Relaxed point defects in CuBiP2S6 (P-1)

Each is one defect in a periodic cell, named by the atoms that it adds and removes. Nearby atoms may have rearranged, and its site needn't be the most stable one. Unless it was free, the lattice is the bulk crystal's, which may come from another functional.

One interstitial Bi atom (Bi7Cu6P12S36, charge +1), loosely relaxed in r2SCAN+rVV10:
61
Lattice="6.895 -7.2041 0.0605 6.4158 0.4226 -9.9447 5.2288 6.4666 9.7823" pbc="T T T"
S 7.738 -0.963 -8.935
Bi 9.518 -2.63 -7.652
S 12.259 -3.628 -7.592
Cu 6.821 -0.084 -6.911
S 8.295 1.694 -6.69
P 9.87 0.8 -5.744
P 10.278 -6.254 -5.635
S 7.697 -1.805 -5.53
S 11.434 -5.12 -4.434
P 8.922 -0.688 -4.377
Bi 7.367 2.846 -4.418
S 4.422 -1.579 -3.803
S 10.551 -1.612 -3.646
Cu 11.863 0.209 -3.105
Cu 5.534 0.269 -3.1
S 7.833 0.369 -2.98
S 14.171 0.135 -2.818
S 8.649 -6.898 -2.686
Bi 9.774 3.226 -2.592
S 7.331 -3.259 -2.376
Bi 9.937 -4.407 -2.192
S 12.983 -3.156 -2.236
S 11.111 1.082 -1.074
S 4.924 1.145 -1.001
P 12.458 2.56 -0.814
P 6.209 2.719 -0.763
P 6.976 -4.361 -0.744
S 9.94 4.933 -0.168
S 4.415 -2.215 -0.134
S 10.61 -2.236 -0.122
S 7.976 2.127 -0.071
S 14.14 1.83 0.051
S 8.609 -5.132 0.174
P 11.582 4.026 0.615
P 6.107 -2.946 0.704
P 12.251 -3.081 0.767
S 7.421 -1.367 0.863
S 13.593 -1.558 0.955
Bi 9.302 -2.932 2.133
Bi 8.59 4.057 2.126
S 11.208 2.927 2.24
S 4.948 3.049 2.333
S 9.781 6.587 2.598
S 10.513 -0.489 2.655
S 4.504 -0.633 2.785
Cu 6.756 -0.461 2.888
Cu 12.739 -0.74 3.003
S 13.852 1.169 3.565
S 7.819 1.381 3.652
P 9.516 0.455 4.201
S 6.671 4.734 4.339
S 7.49 -2.213 4.438
S 4.723 1.524 5.304
S 10.807 1.53 5.319
P 7.936 5.827 5.47
P 8.785 -1.132 5.584
S 10.572 -2.036 5.985
Cu 11.66 -0.186 6.724
S 6.462 3.295 7.516
Bi 9.04 2.246 7.576
S 10.877 0.578 8.831

One interstitial Bi atom (Bi7Cu6P12S36, charge +3), loosely relaxed in r2SCAN+rVV10:
61
Lattice="6.895 -7.2041 0.0605 6.4158 0.4226 -9.9447 5.2288 6.4666 9.7823" pbc="T T T"
S 7.668 -0.904 -8.852
S 12.214 -3.703 -7.631
Bi 9.562 -2.324 -7.523
Cu 6.888 0.009 -6.79
S 7.997 1.903 -6.12
P 9.704 0.965 -5.611
P 10.61 -6.293 -5.464
S 13.741 -1.894 -5.496
S 7.691 -1.747 -5.41
S 11.016 2.001 -4.467
S 11.847 -5.143 -4.369
P 9.03 -0.714 -4.297
S 10.718 -1.69 -3.816
S 4.772 -1.491 -3.416
Cu 11.857 0.187 -3.137
Cu 5.838 0.441 -2.935
S 14.131 0.091 -2.824
S 8.717 -6.913 -2.68
S 8.057 0.134 -2.654
S 7.35 -3.364 -2.455
S 13.458 -3.424 -2.293
Bi 9.222 2.544 -2.283
Bi 9.998 -4.355 -2.218
S 11.126 1.02 -1
S 4.869 1.199 -0.883
P 6.941 -4.399 -0.794
P 12.442 2.559 -0.719
P 6.205 2.713 -0.706
S 10.509 -2.293 -0.164
S 9.939 4.796 -0.246
S 4.307 -2.264 -0.136
S 8.573 -5.162 0.154
S 7.877 1.934 0.156
S 14.115 1.874 0.226
S 13.681 -1.518 0.626
P 6.001 -3.012 0.665
P 12.201 -2.945 0.707
P 11.574 4.025 0.679
S 7.305 -1.458 0.898
Cu 13.588 0.296 1.853
Bi 8.623 4.02 2.027
Bi 8.943 -3.157 2.237
S 11.141 2.964 2.336
S 10.065 -0.463 2.47
S 5.025 3.488 2.511
S 9.856 6.543 2.641
S 4.294 -0.291 2.704
Cu 6.518 -0.581 3.002
S 7.528 1.363 3.665
S 14.11 1.211 3.83
Bi 12.226 -1.158 3.967
P 9.22 0.437 4.115
S 7.287 4.351 4.72
S 10.659 1.449 5.173
P 8.628 -1.192 5.503
P 8.314 5.795 5.709
S 10.383 -2.155 6.013
Cu 11.669 -0.283 6.636
Bi 9.01 2.188 7.466
S 6.412 3.237 7.6
S 10.85 0.515 8.72

One interstitial Bi atom (Bi7Cu6P12S36, charge +5), loosely relaxed in r2SCAN+rVV10:
61
Lattice="6.895 -7.2041 0.0605 6.4158 0.4226 -9.9447 5.2288 6.4666 9.7823" pbc="T T T"
S 7.863 -0.966 -9.456
Bi 9.474 -2.481 -7.889
S 12.121 -3.565 -7.419
S 7.575 0.839 -6.848
Cu 6.142 -1.057 -6.06
P 9.487 0.766 -6.027
P 10.313 -6.169 -5.745
Bi 14.043 -4.352 -5.069
S 7.94 -2.096 -5.142
S 13.541 -1.355 -5.064
S 11.498 -5.044 -4.478
P 8.998 -0.581 -4.328
S 4.616 -1.489 -4.023
S 10.624 -1.475 -3.578
Cu 5.538 0.35 -3.159
S 7.827 0.657 -3.16
Cu 12.373 -0.16 -3.068
S 8.741 -6.975 -2.718
S 14.561 0.174 -2.525
S 13.669 -3.26 -2.396
S 7.371 -3.167 -2.171
Bi 9.516 2.911 -2.227
Bi 9.828 -4.461 -2.12
S 11.234 0.928 -1.23
S 5.014 1.211 -1.084
P 12.482 2.543 -0.954
P 6.372 2.713 -0.873
P 7.045 -4.335 -0.574
S 9.942 4.896 -0.357
S 10.678 -2.262 -0.189
S 4.602 -2.167 -0.089
S 14.167 1.905 -0.01
S 8.044 1.959 -0.001
S 8.73 -5.135 0.259
P 11.652 4.125 0.431
P 12.408 -3.028 0.61
P 6.219 -2.925 0.9
S 13.684 -1.47 0.864
S 7.508 -1.347 1.121
Bi 8.486 4.011 2.129
Bi 9.579 -2.797 2.18
S 5.173 3.057 2.163
S 11.361 3.318 2.283
S 9.745 6.542 2.526
S 4.404 -0.411 2.626
S 10.578 -0.313 2.63
Cu 12.798 -0.628 2.916
Cu 6.675 -0.38 3.073
S 13.911 1.255 3.462
S 7.865 1.489 3.766
P 9.568 0.538 4.261
S 6.735 4.806 4.261
S 3.597 2.148 4.697
S 10.917 1.542 5.391
P 8.032 5.892 5.365
P 8.885 -1.056 5.683
S 10.533 -2.153 5.984
Cu 11.705 -0.285 6.734
S 6.304 3.082 7.253
Bi 9.181 2.299 7.588
S 10.937 0.631 8.877

One interstitial Bi atom (Bi7Cu6P12S36, charge -1), loosely relaxed in r2SCAN+rVV10:
61
Lattice="6.895 -7.2041 0.0605 6.4158 0.4226 -9.9447 5.2288 6.4666 9.7823" pbc="T T T"
S 7.64 -0.841 -9.212
Bi 9.431 -2.471 -7.781
S 11.883 -3.527 -7.437
Cu 6.996 0.253 -7.216
P 10.472 -6.24 -5.728
S 7.709 -1.436 -5.572
P 9.965 1.04 -5.453
S 13.746 -1.783 -5.387
S 8.384 2.358 -5.303
S 11.657 -5.151 -4.466
S 11.451 1.863 -4.4
P 9.034 -0.586 -4.299
S 10.694 -1.625 -3.708
S 4.424 -1.523 -3.732
Bi 9.251 -3.996 -3.429
Cu 5.684 0.335 -3.204
Cu 12.038 0.12 -2.955
S 14.303 0.101 -2.73
S 7.994 0.216 -2.735
Bi 9.26 2.777 -2.671
S 13.538 -3.439 -2.334
S 6.85 -3.02 -2.317
S 11.118 1.082 -1.055
S 5.321 0.922 -0.989
P 12.444 2.603 -0.892
P 6.393 2.632 -0.753
Bi 9.616 -5.399 -0.723
P 7.038 -4.297 -0.702
S 9.844 4.841 -0.371
S 4.439 -2.137 -0.069
S 10.427 -2.776 -0.005
S 14.111 1.893 0.037
S 8.078 1.983 0.149
P 11.528 4.099 0.459
P 12.239 -3.264 0.777
P 6.079 -2.979 0.847
S 13.442 -1.61 0.86
S 7.476 -1.542 1.188
S 8.154 -5.431 1.78
Bi 8.57 4.03 2.023
S 11.248 3.096 2.18
S 5.173 2.877 2.375
S 9.889 6.543 2.527
S 10.541 -0.449 2.635
Bi 9.265 -3.279 2.693
S 4.249 -0.278 2.78
Cu 12.776 -0.729 2.959
Cu 6.542 -0.464 3.055
S 14.023 1.139 3.382
S 7.843 1.366 3.646
P 9.527 0.401 4.162
S 6.74 4.737 4.252
S 10.775 1.488 5.342
P 8.003 5.848 5.347
P 8.758 -1.186 5.566
S 10.457 -2.211 6.008
S 13.729 -0.354 6.811
Cu 11.457 -0.307 6.773
S 6.461 3.294 7.441
Bi 9.142 2.232 7.56
S 10.92 0.586 8.882

One interstitial Bi atom (Bi7Cu6P12S36, charge -3), relaxed in r2SCAN+rVV10:
61
Lattice="6.895 -7.2041 0.0605 6.4158 0.4226 -9.9447 5.2288 6.4666 9.7823" pbc="T T T"
S 7.404 -0.812 -8.989
Bi 9.564 -2.33 -8.041
S 11.878 -3.635 -7.408
Cu 6.76 -0.135 -6.841
S 7.822 1.753 -6.199
P 9.58 0.889 -5.763
P 10.541 -6.237 -5.502
S 7.578 -1.874 -5.486
S 10.879 1.947 -4.623
P 8.929 -0.8 -4.494
S 11.892 -5.21 -4.411
S 10.697 -1.733 -4.259
S 4.598 -1.599 -3.689
Cu 11.837 0.097 -3.373
Cu 5.784 0.28 -3.067
S 14.089 0.129 -2.879
S 8.06 0.127 -2.829
S 8.756 -6.927 -2.607
Bi 9.955 -4.126 -2.415
Bi 9.138 2.745 -2.393
S 13.524 -3.32 -2.344
S 7.283 -3.14 -2.066
S 11.135 1.124 -1.261
S 10.851 -2.01 -1.143
S 4.886 1.248 -1.14
P 12.407 2.671 -0.911
P 6.171 2.773 -0.78
P 7.118 -4.351 -0.473
S 4.122 -2.018 -0.352
S 9.764 4.748 -0.323
S 8.963 -5.135 0.036
S 7.887 1.949 -0.012
S 14.02 1.867 0.042
P 11.426 4.032 0.561
Bi 9.416 -0.865 0.691
S 6.748 -1.193 0.902
P 12.127 -3.268 0.971
S 13.477 -1.634 0.993
P 6.889 -3.199 1.437
S 11.173 2.829 2.123
Bi 8.34 3.893 2.248
Bi 9.497 -3.408 2.311
S 5.885 2.693 2.419
S 9.752 6.471 2.647
S 4.3 -0.301 2.651
S 10.927 -0.739 3.119
Cu 13.162 -0.668 3.079
Cu 6.83 -0.583 3.113
S 8.142 1.24 3.638
S 14.129 1.26 3.768
S 7.66 -2.316 4.431
P 9.773 0.338 4.437
S 6.87 4.723 4.486
S 10.976 1.45 5.572
P 8.116 5.857 5.61
P 8.824 -1.226 5.696
S 10.478 -2.178 6.363
Cu 11.688 -0.303 6.998
S 6.395 3.286 7.374
Bi 9.073 2.528 7.799
S 10.977 0.636 9.073

One interstitial Bi atom (Bi7Cu6P12S36, charge +2, atomic moments summing to 0.7 μB), loosely relaxed in r2SCAN+rVV10:
61
Lattice="6.895 -7.2041 0.0605 6.4158 0.4226 -9.9447 5.2288 6.4666 9.7823" pbc="T T T"
S 7.735 -0.972 -8.946
Bi 9.556 -2.601 -7.667
S 12.26 -3.621 -7.612
Cu 6.839 -0.15 -6.901
S 8.252 1.654 -6.726
P 9.866 0.792 -5.762
P 10.322 -6.239 -5.662
S 7.715 -1.83 -5.506
S 11.057 1.966 -4.629
S 11.485 -5.06 -4.472
Bi 7.327 2.837 -4.457
P 8.961 -0.709 -4.385
S 4.487 -1.536 -3.799
S 10.593 -1.623 -3.659
Cu 5.581 0.368 -3.158
Cu 11.839 0.239 -3.15
S 7.885 0.38 -2.982
S 14.132 0.143 -2.84
S 8.665 -6.888 -2.703
S 7.329 -3.242 -2.409
Bi 9.661 3.049 -2.302
Bi 9.891 -4.387 -2.176
S 13.154 -3.091 -2.208
S 11.11 1.051 -1.046
S 4.945 1.186 -1.037
P 6.953 -4.332 -0.777
P 12.448 2.573 -0.796
P 6.226 2.75 -0.774
S 4.413 -2.208 -0.154
S 9.958 4.912 -0.188
S 10.621 -2.265 -0.135
S 7.981 2.088 -0.051
S 14.136 1.834 0.02
S 8.584 -5.135 0.127
P 6.107 -2.926 0.688
P 11.586 4.01 0.652
P 12.268 -3.077 0.781
S 7.429 -1.356 0.851
S 13.597 -1.544 0.988
Bi 9.307 -2.911 2.12
Bi 8.567 4.071 2.201
S 11.191 2.929 2.277
S 4.961 3.051 2.342
S 9.811 6.572 2.581
S 4.491 -0.583 2.719
S 10.527 -0.489 2.667
Cu 6.739 -0.446 2.88
Cu 12.755 -0.715 3.05
S 13.897 1.192 3.553
S 7.812 1.377 3.671
P 9.502 0.428 4.211
S 7.462 -2.219 4.42
S 6.713 4.748 4.367
S 10.801 1.488 5.34
P 7.998 5.85 5.476
P 8.778 -1.164 5.59
S 10.492 -2.118 6.085
Cu 11.653 -0.25 6.727
Bi 8.996 2.201 7.506
S 6.292 3.282 7.5
S 10.828 0.619 8.783

One interstitial Bi atom (Bi7Cu6P12S36, charge +4, atomic moments summing to 0.8 μB), loosely relaxed in r2SCAN+rVV10:
61
Lattice="6.895 -7.2041 0.0605 6.4158 0.4226 -9.9447 5.2288 6.4666 9.7823" pbc="T T T"
S 7.862 -0.911 -9.373
Bi 9.557 -2.457 -7.88
S 12.169 -3.535 -7.543
S 7.614 0.868 -6.824
Cu 6.178 -0.964 -6.022
P 9.525 0.743 -5.998
P 10.285 -6.16 -5.746
S 8.016 -2.091 -5.192
Bi 14.145 -4.49 -4.786
S 11.46 -4.965 -4.551
P 9.131 -0.648 -4.308
S 4.652 -1.442 -4.019
S 10.859 -1.43 -3.688
Cu 5.65 0.473 -3.31
S 7.962 0.493 -3.018
S 8.774 -6.953 -2.708
S 14.34 0.102 -2.713
Cu 12.121 0.065 -2.636
S 7.342 -3.199 -2.311
S 13.721 -3.176 -2.322
Bi 9.853 -4.381 -2.165
Bi 9.604 2.963 -2.123
S 5.032 1.255 -1.175
P 6.362 2.76 -0.864
S 11.093 1.024 -0.844
P 12.437 2.559 -0.787
P 7.011 -4.322 -0.687
S 10.667 -2.252 -0.252
S 9.952 4.91 -0.277
S 4.529 -2.159 -0.199
S 14.182 1.896 -0.009
S 7.996 1.99 0.054
S 8.684 -5.113 0.16
P 12.353 -3.015 0.609
P 11.669 4.171 0.551
P 6.167 -2.898 0.75
S 13.656 -1.474 0.877
S 7.478 -1.33 0.949
Bi 9.448 -2.785 2.13
Bi 8.443 4.008 2.149
S 5.124 3.083 2.166
S 11.312 3.358 2.382
S 9.739 6.561 2.535
S 4.429 -0.41 2.61
S 10.565 -0.363 2.631
Cu 12.781 -0.697 2.959
Cu 6.7 -0.376 2.969
S 13.87 1.23 3.45
S 7.834 1.427 3.781
P 9.552 0.48 4.252
S 6.739 4.777 4.321
S 7.528 -2.142 4.4
S 3.632 2.118 4.73
S 10.886 1.505 5.376
P 8.052 5.899 5.378
P 8.88 -1.169 5.594
S 10.57 -2.14 6.078
Cu 11.743 -0.277 6.749
S 6.115 3.045 7.366
Bi 9.077 2.156 7.515
S 10.89 0.629 8.811

One interstitial Bi atom (Bi7Cu6P12S36, charge -2, atomic moments summing to 0.7 μB), loosely relaxed in r2SCAN+rVV10:
61
Lattice="6.895 -7.2041 0.0605 6.4158 0.4226 -9.9447 5.2288 6.4666 9.7823" pbc="T T T"
S 7.446 -0.818 -9.009
Bi 9.562 -2.373 -8.025
S 11.937 -3.618 -7.409
Cu 6.784 -0.102 -6.874
S 7.898 1.779 -6.244
P 9.651 0.886 -5.742
P 10.55 -6.221 -5.507
S 7.586 -1.817 -5.495
S 10.925 1.956 -4.6
P 8.928 -0.771 -4.462
S 11.893 -5.19 -4.407
S 10.678 -1.727 -4.166
S 4.601 -1.593 -3.682
Cu 11.819 0.104 -3.316
Cu 5.763 0.291 -3.06
S 14.092 0.119 -2.892
S 8.034 0.166 -2.824
S 8.757 -6.912 -2.617
Bi 9.93 -4.202 -2.415
Bi 9.111 2.792 -2.391
S 13.453 -3.288 -2.319
S 7.27 -3.193 -2.116
S 11.113 1.155 -1.271
S 4.872 1.248 -1.119
S 10.674 -2.011 -1.024
P 12.411 2.688 -0.911
P 6.137 2.792 -0.76
P 7.093 -4.391 -0.518
S 4.168 -2.054 -0.333
S 9.778 4.765 -0.31
S 8.92 -5.187 0.037
S 14.018 1.851 0.022
S 7.883 1.994 -0.02
P 11.443 4.04 0.571
Bi 9.43 -0.666 0.723
S 6.788 -1.185 0.854
P 12.119 -3.279 1.029
S 13.481 -1.652 1.002
P 6.888 -3.193 1.365
S 11.195 2.851 2.147
Bi 9.426 -3.444 2.333
Bi 8.36 3.922 2.254
S 5.899 2.686 2.454
S 9.767 6.506 2.633
S 4.339 -0.335 2.671
S 10.946 -0.838 3.119
Cu 13.175 -0.658 3.077
Cu 6.811 -0.62 3.083
S 8.167 1.187 3.56
S 14.13 1.27 3.774
S 7.639 -2.339 4.424
P 9.773 0.293 4.405
S 6.879 4.735 4.489
S 10.981 1.417 5.516
P 8.134 5.866 5.601
P 8.822 -1.248 5.685
S 10.477 -2.205 6.347
Cu 11.684 -0.317 6.976
S 6.41 3.298 7.376
Bi 9.075 2.5 7.778
S 10.944 0.602 9.048

One interstitial Bi atom (Bi7Cu6P12S36, charge -4, atomic moments summing to 0.6 μB), relaxed in r2SCAN+rVV10:
61
Lattice="6.895 -7.2041 0.0605 6.4158 0.4226 -9.9447 5.2288 6.4666 9.7823" pbc="T T T"
S 7.414 -0.833 -9.019
Bi 9.552 -2.346 -8.054
S 11.878 -3.648 -7.412
Cu 6.733 -0.131 -6.888
S 7.817 1.735 -6.206
P 9.555 0.845 -5.758
S 7.572 -1.893 -5.56
P 10.559 -6.228 -5.467
S 10.888 1.913 -4.636
P 8.896 -0.853 -4.487
S 11.925 -5.221 -4.377
S 10.689 -1.776 -4.287
S 4.593 -1.612 -3.684
Cu 11.828 0.059 -3.386
Cu 5.817 0.235 -3.051
S 14.081 0.134 -2.88
S 8.076 0.021 -2.827
S 8.763 -6.937 -2.581
Bi 9.309 2.848 -2.51
Bi 9.997 -4.125 -2.405
S 13.534 -3.276 -2.33
S 7.317 -3.15 -2.037
S 11.124 1.052 -1.268
S 10.854 -2.006 -1.136
S 4.944 1.253 -1.132
P 12.305 2.673 -0.947
P 6.235 2.793 -0.797
P 7.134 -4.374 -0.458
S 4.129 -2.002 -0.352
S 9.682 4.879 -0.189
S 13.954 1.918 0.031
S 7.951 1.989 -0.034
S 8.988 -5.15 0.057
P 11.361 4.066 0.546
Bi 9.41 -0.862 0.693
S 6.745 -1.208 0.91
P 12.135 -3.278 0.958
S 13.453 -1.614 1.013
P 6.902 -3.215 1.446
S 11.131 2.826 2.09
Bi 8.342 3.889 2.198
Bi 9.533 -3.423 2.29
S 5.859 2.706 2.432
S 4.292 -0.316 2.658
S 9.727 6.493 2.66
S 10.931 -0.716 3.125
Cu 6.833 -0.581 3.114
Cu 13.171 -0.648 3.11
S 8.139 1.251 3.637
S 14.143 1.276 3.813
S 7.659 -2.313 4.433
P 9.767 0.35 4.438
S 6.867 4.737 4.493
S 10.966 1.448 5.59
P 8.111 5.855 5.623
P 8.81 -1.213 5.688
S 10.478 -2.157 6.356
Cu 11.69 -0.291 7.03
S 6.35 3.275 7.34
Bi 9.023 2.57 7.793
S 10.997 0.617 9.109

One interstitial Cu atom (Bi6Cu7P12S36, charge +1), loosely relaxed in r2SCAN+rVV10:
61
Lattice="6.895 -7.2041 0.0605 6.4158 0.4226 -9.9447 5.2288 6.4666 9.7823" pbc="T T T"
S 7.671 -0.889 -8.927
S 12.197 -3.621 -7.602
Bi 9.533 -2.464 -7.641
Cu 6.898 0.001 -6.834
S 8.068 1.875 -6.2
P 9.76 0.905 -5.671
P 10.504 -6.162 -5.57
S 7.721 -1.773 -5.47
S 11.059 1.955 -4.531
S 11.803 -5.096 -4.438
P 9.03 -0.724 -4.338
S 10.704 -1.685 -3.775
S 4.551 -1.538 -3.709
Cu 11.895 0.182 -3.154
Cu 5.713 0.354 -3.111
S 14.185 0.081 -2.836
S 7.975 0.176 -2.786
S 8.696 -6.862 -2.714
S 7.357 -3.291 -2.393
Bi 9.992 -4.392 -2.278
S 13.471 -3.369 -2.303
Bi 9.22 2.585 -2.344
S 11.117 1.076 -1.078
S 4.921 1.185 -0.997
P 12.448 2.624 -0.861
P 6.966 -4.367 -0.757
P 6.243 2.718 -0.745
S 9.915 4.805 -0.286
S 4.402 -2.2 -0.16
S 10.581 -2.319 -0.12
S 14.103 1.855 0.016
S 7.921 1.962 0.109
S 8.605 -5.158 0.151
P 11.576 4.041 0.596
P 6.075 -2.948 0.694
P 12.248 -3.037 0.758
S 7.408 -1.416 0.917
S 13.599 -1.518 0.951
Bi 8.649 4.109 2.119
Bi 9.108 -3.158 2.223
S 11.223 2.948 2.236
S 4.977 3.122 2.42
S 9.867 6.59 2.609
S 10.578 -0.539 2.695
S 4.374 -0.418 2.719
Cu 12.925 -0.572 3.001
Cu 6.648 -0.518 3.002
S 7.835 1.355 3.62
S 14.053 1.278 3.675
Cu 11.384 -2.351 4.012
P 9.514 0.423 4.196
S 7.439 -2.277 4.428
S 6.871 4.778 4.354
S 10.806 1.466 5.346
P 8.75 -1.203 5.521
P 8.119 5.902 5.513
S 10.477 -2.196 6.075
Cu 11.653 -0.306 6.71
S 6.37 3.291 7.443
Bi 8.998 2.167 7.53
S 10.867 0.561 8.793

One interstitial Cu atom (Bi6Cu7P12S36, charge -1), loosely relaxed in r2SCAN+rVV10:
61
Lattice="6.895 -7.2041 0.0605 6.4158 0.4226 -9.9447 5.2288 6.4666 9.7823" pbc="T T T"
S 7.595 -0.913 -8.935
Bi 9.54 -2.541 -7.704
S 12.127 -3.579 -7.606
Cu 6.805 -0.141 -6.835
S 8.04 1.716 -6.294
P 9.75 0.814 -5.695
P 10.454 -6.202 -5.601
S 7.689 -1.837 -5.445
S 11.033 1.916 -4.583
S 11.774 -5.132 -4.511
P 8.989 -0.762 -4.342
S 10.681 -1.708 -3.796
S 4.495 -1.543 -3.733
Cu 11.813 0.183 -3.156
Cu 5.7 0.334 -3.175
S 7.972 0.224 -2.84
S 14.07 0.216 -2.81
S 8.674 -6.885 -2.701
S 13.584 -3.382 -2.535
Bi 9.893 -4.37 -2.359
S 7.239 -3.211 -2.405
Bi 9.269 2.721 -2.401
S 11.076 1.065 -1.067
S 4.908 1.276 -1.141
P 6.29 2.775 -0.936
P 6.911 -4.308 -0.766
P 12.372 2.623 -0.816
S 10.699 -2.296 -0.397
S 9.844 4.809 -0.261
S 4.338 -2.165 -0.137
S 8.598 -5.063 0.048
S 7.923 1.967 -0.044
S 14.05 1.889 0.05
P 12.311 -3.014 0.569
P 11.479 4.034 0.635
P 6.075 -2.878 0.703
Cu 8.973 -2.994 0.948
S 7.38 -1.359 0.878
S 13.591 -1.449 0.886
S 5.315 2.987 2.116
Bi 8.423 4.021 2.143
S 11.105 2.942 2.267
S 9.782 6.509 2.594
S 4.418 -0.494 2.747
S 10.578 -0.621 2.816
Cu 6.729 -0.587 3.008
Cu 12.851 -0.632 3.023
Bi 9.778 -3.389 3.31
S 14.006 1.242 3.646
S 7.868 1.318 3.63
P 9.551 0.392 4.263
S 6.745 4.787 4.365
S 7.519 -2.247 4.5
S 10.787 1.533 5.396
P 8.042 5.871 5.482
P 8.755 -1.138 5.679
S 10.407 -2.031 6.414
Cu 11.662 -0.178 6.781
Bi 8.957 2.242 7.538
S 6.264 3.302 7.485
S 10.781 0.64 8.828

One interstitial Cu atom (Bi6Cu7P12S36, charge -3), loosely relaxed in r2SCAN+rVV10:
61
Lattice="6.895 -7.2041 0.0605 6.4158 0.4226 -9.9447 5.2288 6.4666 9.7823" pbc="T T T"
S 7.568 -0.829 -9.105
Bi 9.357 -2.799 -7.881
S 11.929 -3.592 -7.52
Cu 6.882 -0.151 -6.915
S 7.969 1.692 -6.078
P 9.749 0.774 -5.638
P 10.575 -6.148 -5.53
S 7.654 -1.865 -5.492
S 13.789 -1.793 -5.389
S 11.054 1.883 -4.544
S 11.872 -5.127 -4.386
P 8.913 -0.827 -4.309
S 10.65 -1.777 -3.836
S 4.498 -1.543 -3.694
Cu 11.925 0.009 -3.147
Cu 5.728 0.284 -3.049
S 7.957 0.039 -2.752
S 14.228 0.096 -2.816
S 8.725 -6.82 -2.696
S 13.486 -3.318 -2.373
Bi 9.459 2.734 -2.399
Bi 10.049 -4.239 -2.166
S 7.359 -3.267 -2.233
P 11.868 2.861 -1.277
S 11.184 0.904 -1.153
S 4.988 1.26 -0.992
P 6.327 2.804 -0.803
P 7.047 -4.405 -0.614
S 10.619 -2.31 -0.203
S 9.657 5.054 -0.2
S 4.486 -2.145 -0.13
S 13.952 1.936 0.004
S 7.981 2.032 0.078
S 8.782 -5.145 0.153
P 11.381 4.205 0.444
P 12.274 -2.992 0.704
P 6.124 -2.931 0.829
S 13.549 -1.389 0.9
S 7.434 -1.413 1.088
S 11.116 2.989 2.021
Bi 8.432 4.107 2.102
S 5.257 3.148 2.347
Bi 8.711 -3.555 2.611
S 9.839 6.577 2.638
S 4.319 -0.438 2.735
S 10.63 -0.401 2.689
Cu 12.913 -0.5 3.013
Cu 6.608 -0.433 3.052
Cu 10.928 -2.473 3.672
S 14.113 1.324 3.716
S 7.883 1.386 3.682
P 9.606 0.479 4.225
S 6.817 4.918 4.336
S 10.827 1.512 5.434
P 8.805 -1.158 5.549
P 8.097 5.941 5.527
S 10.544 -2.17 6.008
Cu 11.675 -0.265 6.754
S 6.559 3.304 7.222
Bi 8.96 2.237 7.845
S 10.992 0.514 8.956

One interstitial Cu atom (Bi6Cu7P12S36, charge -2, atomic moments summing to 0.7 μB), loosely relaxed in r2SCAN+rVV10:
61
Lattice="6.895 -7.2041 0.0605 6.4158 0.4226 -9.9447 5.2288 6.4666 9.7823" pbc="T T T"
S 7.653 -0.912 -9.065
Bi 9.438 -2.874 -7.858
S 12.12 -3.614 -7.513
Cu 6.879 -0.073 -6.979
S 7.987 1.767 -6.139
P 9.754 0.819 -5.696
S 7.636 -1.82 -5.552
P 10.535 -6.138 -5.522
S 11.026 1.921 -4.567
S 11.841 -5.1 -4.399
P 8.918 -0.806 -4.39
S 10.641 -1.741 -3.86
S 4.477 -1.553 -3.687
Cu 11.878 0.072 -3.179
Cu 5.692 0.285 -3.092
S 7.919 0.024 -2.798
S 14.169 0.035 -2.786
S 8.702 -6.804 -2.711
Bi 9.243 2.585 -2.474
S 7.39 -3.267 -2.259
S 13.441 -3.326 -2.332
Bi 10.036 -4.261 -2.196
P 11.658 2.989 -1.452
S 11.218 0.995 -1.162
S 4.981 1.218 -0.995
P 6.283 2.773 -0.761
P 7.076 -4.405 -0.64
S 10.605 -2.276 -0.205
S 4.504 -2.191 -0.115
S 9.692 5.104 -0.142
S 7.976 2.031 0.083
S 8.788 -5.153 0.156
S 14.098 1.785 0.191
P 11.419 4.174 0.421
P 12.228 -2.994 0.723
P 6.159 -2.947 0.798
S 13.537 -1.434 0.931
S 7.461 -1.416 1.081
S 11.113 2.929 1.973
Bi 8.557 4.148 2.1
S 5.085 3.133 2.364
Bi 8.874 -3.417 2.582
S 9.817 6.627 2.625
S 4.341 -0.411 2.704
S 10.587 -0.422 2.717
Cu 6.625 -0.459 3.05
Cu 12.902 -0.505 3.018
S 7.847 1.382 3.693
Cu 11.194 -2.372 3.837
S 14.057 1.324 3.757
P 9.564 0.49 4.253
S 6.812 4.902 4.329
S 7.408 -2.241 4.549
S 10.791 1.53 5.441
P 8.088 5.936 5.531
P 8.796 -1.157 5.578
S 10.527 -2.175 6.053
Cu 11.635 -0.224 6.743
S 6.616 3.322 7.254
Bi 8.903 2.073 7.994
S 11.049 0.483 8.954
